Relaxed structures from a DFT study of CCHCHC adsorbed on Ir(211) precovered with 5.5 O per nm²

They can include metastable forms and reference structures, such as a clean host or a free molecule. Learned potentials proposed many of the starting structures, and made any amorphous part.

A slab (C4H2Ir72O6), relaxed in rev-vdW-DF2 with the first 36 atoms held:
84
Lattice="10.5678 0 0 -2.1136 10.3543 0 0 0 25" pbc="T T F"
Ir 9.511 0.863 6
Ir 7.397 2.589 6
Ir 5.284 4.314 6
Ir 3.17 6.04 6
Ir 1.057 7.766 6
Ir -1.057 9.492 6
Ir 3.523 0 6.788
Ir 1.409 1.726 6.788
Ir -0.705 3.451 6.788
Ir 7.75 5.177 6.788
Ir 5.636 6.903 6.788
Ir 3.523 8.629 6.788
Ir 5.988 0.863 7.575
Ir 3.875 2.589 7.575
Ir 1.761 4.314 7.575
Ir -0.352 6.04 7.575
Ir 8.102 7.766 7.575
Ir 5.988 9.492 7.575
Ir 0 0 8.363
Ir 8.454 1.726 8.363
Ir 6.341 3.451 8.363
Ir 4.227 5.177 8.363
Ir 2.114 6.903 8.363
Ir 0 8.629 8.363
Ir 2.466 0.863 9.151
Ir 0.352 2.589 9.151
Ir 8.806 4.314 9.151
Ir 6.693 6.04 9.151
Ir 4.579 7.766 9.151
Ir 2.466 9.492 9.151
Ir 7.045 0 9.938
Ir 4.932 1.726 9.938
Ir 2.818 3.451 9.938
Ir 0.705 5.177 9.938
Ir -1.409 6.903 9.938
Ir 7.045 8.629 9.938
Ir 9.496 0.852 10.701
Ir 7.398 2.564 10.712
Ir 5.27 4.303 10.709
Ir 3.175 6.023 10.732
Ir 1.051 7.749 10.697
Ir -1.075 9.476 10.694
Ir -0.704 3.445 11.433
Ir 1.394 1.698 11.494
Ir 7.736 5.158 11.499
Ir 5.622 6.893 11.466
Ir 3.489 8.611 11.488
Ir 1.392 10.334 11.475
Ir 5.996 0.865 12.232
Ir 3.859 2.598 12.268
Ir 1.751 4.319 12.281
Ir -0.361 6.035 12.29
Ir 8.11 7.769 12.279
Ir 6.008 9.522 12.284
Ir 6.342 3.446 13.142
Ir 2.096 6.893 13.069
Ir -0.019 8.615 13.064
Ir -2.098 10.346 13.067
Ir 8.43 1.738 13.175
Ir 4.255 5.143 13.332
Ir 2.403 0.849 13.839
Ir 0.335 2.535 13.802
Ir 8.841 4.303 13.807
Ir 2.406 9.426 13.835
Ir 6.814 6.087 13.876
Ir 4.566 7.927 13.869
Ir 2.722 3.392 14.627
Ir 7.028 8.732 14.596
Ir 4.977 10.319 14.63
Ir 4.794 1.746 14.652
Ir 0.746 5.273 14.682
Ir -1.311 6.925 14.662
C 5.094 3.724 14.799
C 4.926 6.309 14.846
O 9.188 2.613 14.918
O 3.653 0.139 15.316
O 6.311 1.136 15.848
C 5.723 4.365 15.917
O 8.276 8.179 15.892
O 1.982 4.488 15.993
C 5.648 5.757 15.953
O -0.163 6.312 16.066
H 6.245 3.767 16.67
H 6.03 6.372 16.77

A slab (C4H2Ir72O6), relaxed in rev-vdW-DF2 with the first 36 atoms held:
84
Lattice="10.5678 0 0 -2.1136 10.3543 0 0 0 25" pbc="T T F"
Ir 9.511 0.863 6
Ir 7.397 2.589 6
Ir 5.284 4.314 6
Ir 3.17 6.04 6
Ir 1.057 7.766 6
Ir -1.057 9.492 6
Ir 3.523 0 6.788
Ir 1.409 1.726 6.788
Ir -0.705 3.451 6.788
Ir 7.75 5.177 6.788
Ir 5.636 6.903 6.788
Ir 3.523 8.629 6.788
Ir 5.988 0.863 7.575
Ir 3.875 2.589 7.575
Ir 1.761 4.314 7.575
Ir -0.352 6.04 7.575
Ir 8.102 7.766 7.575
Ir 5.988 9.492 7.575
Ir 0 0 8.363
Ir 8.454 1.726 8.363
Ir 6.341 3.451 8.363
Ir 4.227 5.177 8.363
Ir 2.114 6.903 8.363
Ir 0 8.629 8.363
Ir 2.466 0.863 9.151
Ir 0.352 2.589 9.151
Ir 8.806 4.314 9.151
Ir 6.693 6.04 9.151
Ir 4.579 7.766 9.151
Ir 2.466 9.492 9.151
Ir 7.045 0 9.938
Ir 4.932 1.726 9.938
Ir 2.818 3.451 9.938
Ir 0.705 5.177 9.938
Ir -1.409 6.903 9.938
Ir 7.045 8.629 9.938
Ir 9.503 0.85 10.699
Ir 7.382 2.571 10.702
Ir 5.267 4.305 10.711
Ir 3.16 6.018 10.704
Ir 1.028 7.75 10.706
Ir -1.064 9.468 10.719
Ir 1.405 10.35 11.438
Ir 1.401 1.697 11.483
Ir 9.848 3.44 11.48
Ir 7.723 5.15 11.466
Ir 5.634 6.893 11.46
Ir 3.5 8.6 11.489
Ir 5.996 0.855 12.291
Ir 3.875 2.593 12.288
Ir 1.774 4.337 12.309
Ir -0.358 6.056 12.292
Ir 8.097 7.771 12.296
Ir 6.009 9.506 12.28
Ir 2.109 6.909 13.048
Ir 10.54 0.034 13.096
Ir 8.474 1.745 13.117
Ir 6.35 3.42 13.075
Ir 4.215 5.18 13.173
Ir -0.017 8.586 13.178
Ir 2.45 0.826 13.795
Ir 0.369 2.602 13.779
Ir 8.768 4.296 13.765
Ir 4.577 7.837 13.828
Ir 2.475 9.491 13.808
Ir 6.703 6.015 13.852
Ir 2.786 3.444 14.647
Ir 7.047 0.045 14.655
Ir 4.974 1.768 14.661
Ir 0.735 5.171 14.694
Ir 9.104 6.855 14.681
Ir 7.123 8.677 14.657
C 4.96 6.075 14.838
O 0.731 9.5 14.895
C 2.4 5.051 15.679
O 6.181 1.096 16.022
O 4.065 2.83 15.986
O -0.21 6.223 16.012
O 8.265 7.963 16.04
O 6.216 9.787 15.965
C 4.457 6.235 16.167
C 3.188 5.824 16.541
H 5.07 6.814 16.866
H 2.75 6.179 17.48

A slab (C4H2Ir72O6), relaxed in rev-vdW-DF2 with the first 36 atoms held:
84
Lattice="10.5678 0 0 -2.1136 10.3543 0 0 0 25" pbc="T T F"
Ir 9.511 0.863 6
Ir 7.397 2.589 6
Ir 5.284 4.314 6
Ir 3.17 6.04 6
Ir 1.057 7.766 6
Ir -1.057 9.492 6
Ir 3.523 0 6.788
Ir 1.409 1.726 6.788
Ir -0.705 3.451 6.788
Ir 7.75 5.177 6.788
Ir 5.636 6.903 6.788
Ir 3.523 8.629 6.788
Ir 5.988 0.863 7.575
Ir 3.875 2.589 7.575
Ir 1.761 4.314 7.575
Ir -0.352 6.04 7.575
Ir 8.102 7.766 7.575
Ir 5.988 9.492 7.575
Ir 0 0 8.363
Ir 8.454 1.726 8.363
Ir 6.341 3.451 8.363
Ir 4.227 5.177 8.363
Ir 2.114 6.903 8.363
Ir 0 8.629 8.363
Ir 2.466 0.863 9.151
Ir 0.352 2.589 9.151
Ir 8.806 4.314 9.151
Ir 6.693 6.04 9.151
Ir 4.579 7.766 9.151
Ir 2.466 9.492 9.151
Ir 7.045 0 9.938
Ir 4.932 1.726 9.938
Ir 2.818 3.451 9.938
Ir 0.705 5.177 9.938
Ir -1.409 6.903 9.938
Ir 7.045 8.629 9.938
Ir 9.493 0.842 10.698
Ir 7.374 2.571 10.701
Ir 5.259 4.31 10.727
Ir 3.159 6.02 10.716
Ir 1.043 7.751 10.704
Ir -1.07 9.483 10.696
Ir 1.378 1.715 11.483
Ir 9.846 3.428 11.469
Ir 7.747 5.136 11.478
Ir 5.63 6.883 11.466
Ir 3.52 8.608 11.484
Ir 1.39 10.335 11.468
Ir 5.989 0.869 12.29
Ir 3.89 2.593 12.279
Ir 1.768 4.305 12.268
Ir -0.364 6.056 12.256
Ir 8.106 7.781 12.29
Ir 5.99 9.494 12.299
Ir 0.008 0.008 13.079
Ir 8.443 1.713 13.067
Ir 6.342 3.441 13.073
Ir 2.109 6.942 13.145
Ir 0.024 8.626 13.1
Ir 4.182 5.207 13.349
Ir 2.436 0.828 13.761
Ir 0.338 2.537 13.824
Ir 8.758 4.281 13.841
Ir 6.83 6.034 13.845
Ir 2.437 9.529 13.782
Ir 4.623 7.896 13.889
Ir 2.759 3.347 14.625
Ir 0.754 5.071 14.636
Ir 7.054 0.098 14.666
Ir 4.923 1.725 14.666
Ir -1.394 6.99 14.663
Ir 7.17 8.715 14.659
C 2.637 5.758 14.79
C 5.207 6.089 14.867
O -0.594 3.631 15.312
O -0.031 6.384 15.879
C 3.135 6.504 15.913
O 6.176 1.122 16.029
O 3.925 2.756 16.006
C 4.516 6.696 15.964
O 6.244 9.826 15.957
O 8.346 8.072 16.055
H 2.437 6.895 16.66
H 5.038 7.195 16.784

A slab (C4H2Ir72O6), relaxed in rev-vdW-DF2 with the first 36 atoms held:
84
Lattice="10.5678 0 0 -2.1136 10.3543 0 0 0 25" pbc="T T F"
Ir 9.511 0.863 6
Ir 7.397 2.589 6
Ir 5.284 4.314 6
Ir 3.17 6.04 6
Ir 1.057 7.766 6
Ir -1.057 9.492 6
Ir 3.523 0 6.788
Ir 1.409 1.726 6.788
Ir -0.705 3.451 6.788
Ir 7.75 5.177 6.788
Ir 5.636 6.903 6.788
Ir 3.523 8.629 6.788
Ir 5.988 0.863 7.575
Ir 3.875 2.589 7.575
Ir 1.761 4.314 7.575
Ir -0.352 6.04 7.575
Ir 8.102 7.766 7.575
Ir 5.988 9.492 7.575
Ir 0 0 8.363
Ir 8.454 1.726 8.363
Ir 6.341 3.451 8.363
Ir 4.227 5.177 8.363
Ir 2.114 6.903 8.363
Ir 0 8.629 8.363
Ir 2.466 0.863 9.151
Ir 0.352 2.589 9.151
Ir 8.806 4.314 9.151
Ir 6.693 6.04 9.151
Ir 4.579 7.766 9.151
Ir 2.466 9.492 9.151
Ir 7.045 0 9.938
Ir 4.932 1.726 9.938
Ir 2.818 3.451 9.938
Ir 0.705 5.177 9.938
Ir -1.409 6.903 9.938
Ir 7.045 8.629 9.938
Ir 9.505 0.848 10.696
Ir 7.386 2.572 10.704
Ir 5.267 4.299 10.716
Ir 3.172 6.015 10.728
Ir 1.045 7.74 10.701
Ir -1.074 9.47 10.698
Ir 1.405 1.693 11.483
Ir 9.848 3.429 11.467
Ir 7.73 5.17 11.484
Ir 5.618 6.893 11.466
Ir 3.483 8.618 11.478
Ir 1.39 10.333 11.469
Ir 6.006 0.855 12.256
Ir 3.864 2.594 12.268
Ir 1.763 4.33 12.279
Ir -0.347 6.042 12.289
Ir 8.105 7.768 12.3
Ir 6.003 9.498 12.291
Ir 0.006 0.009 13.079
Ir 8.447 1.748 13.1
Ir 6.381 3.455 13.144
Ir 2.103 6.902 13.073
Ir -0.01 8.615 13.067
Ir 4.266 5.138 13.35
Ir 2.418 0.839 13.824
Ir 0.324 2.552 13.76
Ir 8.849 4.293 13.781
Ir 4.545 7.9 13.845
Ir 2.443 9.438 13.841
Ir 6.812 6.109 13.889
Ir 4.817 1.754 14.636
Ir 2.727 3.372 14.625
Ir 7.127 0.033 14.662
Ir 0.705 5.169 14.666
Ir -1.314 6.928 14.665
Ir 7.102 8.769 14.658
C 5.118 3.737 14.788
C 4.922 6.32 14.868
O 3.675 0.146 15.312
O 6.26 1.247 15.879
C 5.752 4.375 15.909
O 1.914 4.395 16.006
C 5.661 5.767 15.962
O -0.138 6.272 16.031
O 8.381 8.087 15.951
O 6.238 9.792 16.055
H 6.279 3.771 16.654
H 6.045 6.379 16.781

A slab (Ir72O6), relaxed in rev-vdW-DF2 with the first 36 atoms held:
78
Lattice="10.5678 0 0 -2.1136 10.3543 0 0 0 25" pbc="T T F"
Ir 9.511 0.863 6
Ir 7.397 2.589 6
Ir 5.284 4.314 6
Ir 3.17 6.04 6
Ir 1.057 7.766 6
Ir -1.057 9.492 6
Ir 3.523 0 6.788
Ir 1.409 1.726 6.788
Ir -0.705 3.451 6.788
Ir 7.75 5.177 6.788
Ir 5.636 6.903 6.788
Ir 3.523 8.629 6.788
Ir 5.988 0.863 7.575
Ir 3.875 2.589 7.575
Ir 1.761 4.314 7.575
Ir -0.352 6.04 7.575
Ir 8.102 7.766 7.575
Ir 5.988 9.492 7.575
Ir 0 0 8.363
Ir 8.454 1.726 8.363
Ir 6.341 3.451 8.363
Ir 4.227 5.177 8.363
Ir 2.114 6.903 8.363
Ir 0 8.629 8.363
Ir 2.466 0.863 9.151
Ir 0.352 2.589 9.151
Ir 8.806 4.314 9.151
Ir 6.693 6.04 9.151
Ir 4.579 7.766 9.151
Ir 2.466 9.492 9.151
Ir 7.045 0 9.938
Ir 4.932 1.726 9.938
Ir 2.818 3.451 9.938
Ir 0.705 5.177 9.938
Ir -1.409 6.903 9.938
Ir 7.045 8.629 9.938
Ir 9.495 0.844 10.71
Ir 7.38 2.568 10.707
Ir 5.269 4.298 10.712
Ir 3.152 6.02 10.707
Ir 1.049 7.742 10.722
Ir -1.076 9.471 10.704
Ir 1.38 1.712 11.488
Ir 9.844 3.437 11.471
Ir 7.747 5.15 11.488
Ir 5.622 6.881 11.463
Ir 3.522 8.622 11.45
Ir 1.391 10.333 11.465
Ir 5.987 0.862 12.289
Ir 3.898 2.596 12.277
Ir 1.771 4.331 12.271
Ir -0.355 6.055 12.288
Ir 8.109 7.776 12.297
Ir 5.99 9.501 12.294
Ir 0.002 0.009 13.102
Ir 8.446 1.705 13.079
Ir 6.352 3.465 13.117
Ir 4.222 5.2 13.118
Ir 2.136 6.905 13.14
Ir 0.013 8.639 13.107
Ir 2.454 0.841 13.761
Ir 0.384 2.589 13.835
Ir 6.694 6.019 13.762
Ir 4.572 7.754 13.764
Ir 2.445 9.467 13.761
Ir 8.759 4.285 13.856
Ir 4.952 1.699 14.644
Ir 2.817 3.457 14.584
Ir 0.828 5.132 14.593
Ir 9.089 6.993 14.63
Ir 7.004 0.014 14.662
Ir 7.036 8.607 14.656
O -0.573 3.615 15.31
O 0.018 6.412 15.741
O 3.952 2.849 15.939
O 6.086 1.012 16.044
O 6.129 9.688 15.971
O 8.168 7.88 16.07
